Relaxed structures: RbBrF6

In RbBrF6, every Br atom was replaced by Cl or I. Each began in the structure of RbBrF6, and the atoms and the lattice relaxed within its symmetry.

RbBrF6 (R-3m), relaxed in r2SCAN (our DFT code):
{"group": "R-3m", "cell": {"a": 7.761, "c": 7.574}, "sites": [["Br", "3b", 0, 0, 0.5], ["F", "18h", 0.1079, 0.554, 0.3136], ["Rb", "3a", 0, 0, 0]]}

RbBrF6 (R-3m), relaxed in TM (VASP):
{"group": "R-3m", "cell": {"a": 7.654, "c": 7.401}, "sites": [["Br", "3b", 0, 0, 0.5], ["F", "18h", 0.1032, 0.5516, 0.3189], ["Rb", "3a", 0, 0, 0]]}

RbBrF6 (R-3m), relaxed in optB88-vdW (SIESTA):
{"group": "R-3m", "cell": {"a": 7.722, "c": 7.474}, "sites": [["Br", "3b", 0, 0, 0.5], ["F", "18h", 0.1011, 0.5505, 0.321], ["Rb", "3a", 0, 0, 0]]}

RbClF6 (R-3m), relaxed in PBEsol (our DFT code) (doubtful: two programs disagree under PBEsol):
{"group": "R-3m", "cell": {"a": 7.75, "c": 7.453}, "sites": [["Cl", "3b", 0, 0, 0.5], ["F", "18h", 0.1082, 0.2163, 0.6411], ["Rb", "3a", 0, 0, 0]]}

RbClF6 (R-3m), relaxed in TM (VASP):
{"group": "R-3m", "cell": {"a": 7.538, "c": 7.255}, "sites": [["Cl", "3b", 0, 0, 0.5], ["F", "18h", 0.1085, 0.5542, 0.3133], ["Rb", "3a", 0, 0, 0]]}

RbClF6 (R-3m), relaxed in r2SCAN+D3(BJ)-ATM (our DFT code):
{"group": "R-3m", "cell": {"a": 7.613, "c": 7.375}, "sites": [["Cl", "3b", 0, 0, 0.5], ["F", "18h", 0.1102, 0.2204, 0.6427], ["Rb", "3a", 0, 0, 0]]}

RbClF6 (R-3m), relaxed in optB88-vdW (SIESTA):
{"group": "R-3m", "cell": {"a": 7.615, "c": 7.321}, "sites": [["Cl", "3b", 0, 0, 0.5], ["F", "18h", 0.1068, 0.5534, 0.3155], ["Rb", "3a", 0, 0, 0]]}

RbIF6 (R-3m), relaxed in r2SCAN (our DFT code) (doubtful: two programs disagree under PBEsol):
{"group": "R-3m", "cell": {"a": 7.892, "c": 7.852}, "sites": [["F", "18h", 0.1003, 0.5501, 0.3199], ["I", "3b", 0, 0, 0.5], ["Rb", "3a", 0, 0, 0]]}

RbIF6 (R-3m), relaxed in PBEsol (our DFT code) (doubtful: two programs disagree under PBEsol):
{"group": "R-3m", "cell": {"a": 7.963, "c": 7.963}, "sites": [["F", "18h", 0.1016, 0.5508, 0.3175], ["I", "3b", 0, 0, 0.5], ["Rb", "3a", 0, 0, 0]]}

RbIF6 (R-3m), relaxed in TM (VASP):
{"group": "R-3m", "cell": {"a": 7.779, "c": 7.648}, "sites": [["F", "18h", 0.0969, 0.5484, 0.3256], ["I", "3b", 0, 0, 0.5], ["Rb", "3a", 0, 0, 0]]}

RbIF6 (R-3m), relaxed in r2SCAN+D3(BJ)-ATM (our DFT code):
{"group": "R-3m", "cell": {"a": 7.848, "c": 7.788}, "sites": [["F", "18h", 0.0992, 0.5496, 0.3213], ["I", "3b", 0, 0, 0.5], ["Rb", "3a", 0, 0, 0]]}

RbIF6 (R-3m), relaxed in optB88-vdW (SIESTA):
{"group": "R-3m", "cell": {"a": 7.864, "c": 7.738}, "sites": [["F", "18h", 0.094, 0.547, 0.3298], ["I", "3b", 0, 0, 0.5], ["Rb", "3a", 0, 0, 0]]}

RbClF6 (R-3m), held on the lattice of RbBrF6, relaxed in r2SCAN (our DFT code):
{"group": "R-3m", "cell": {"a": 7.761, "c": 7.573}, "sites": [["Cl", "3b", 0, 0, 0.5], ["F", "18h", 0.1083, 0.2165, 0.6392], ["Rb", "3a", 0, 0, 0]]}

RbClF6 (R-3m), held on the lattice of RbBrF6, relaxed in PBEsol (our DFT code):
{"group": "R-3m", "cell": {"a": 7.846, "c": 7.637}, "sites": [["Cl", "3b", 0, 0, 0.5], ["F", "18h", 0.1069, 0.2138, 0.638], ["Rb", "3a", 0, 0, 0]]}

RbClF6 (R-3m), held on the lattice of RbBrF6, relaxed in r2SCAN+D3(BJ)-ATM (our DFT code):
{"group": "R-3m", "cell": {"a": 7.717, "c": 7.524}, "sites": [["Cl", "3b", 0, 0, 0.5], ["F", "18h", 0.1088, 0.2177, 0.6401], ["Rb", "3a", 0, 0, 0]]}

RbClF6 (R-3m), held on the lattice of RbBrF6, relaxed in optB88-vdW (SIESTA):
{"group": "R-3m", "cell": {"a": 7.722, "c": 7.474}, "sites": [["Cl", "3b", 0, 0, 0.5], ["F", "18h", 0.1096, 0.5548, 0.3128], ["Rb", "3a", 0, 0, 0]]}
